Relaxed structures: CuGa2 with Au on 1 of 7 Cu sites

The cell and atoms relaxed within their starting symmetry. The learned potential PET-MAD chose the sites of any additives.

The crystal (AuCu6Ga14), relaxed in r2SCAN:
{"group": "P-1", "cell": {"a": 6.375, "b": 7.029, "c": 8.11, "alpha": 72.8, "beta": 71.68, "gamma": 79.6}, "sites": [["Au", "1a", 0, 0, 0], ["Cu", "2i", 0.1462, 0.7075, 0.292], ["Cu", "2i", 0.286, 0.4295, 0.5688], ["Cu", "2i", 0.4243, 0.1483, 0.8511], ["Ga", "2i", 0.0639, 0.3902, 0.8964], ["Ga", "2i", 0.0792, 0.3381, 0.3785], ["Ga", "2i", 0.2187, 0.0855, 0.1987], ["Ga", "2i", 0.2271, 0.0596, 0.6511], ["Ga", "2i", 0.3499, 0.8008, 0.4792], ["Ga", "2i", 0.3817, 0.7608, 0.9542], ["Ga", "2i", 0.4885, 0.5195, 0.7631]]}
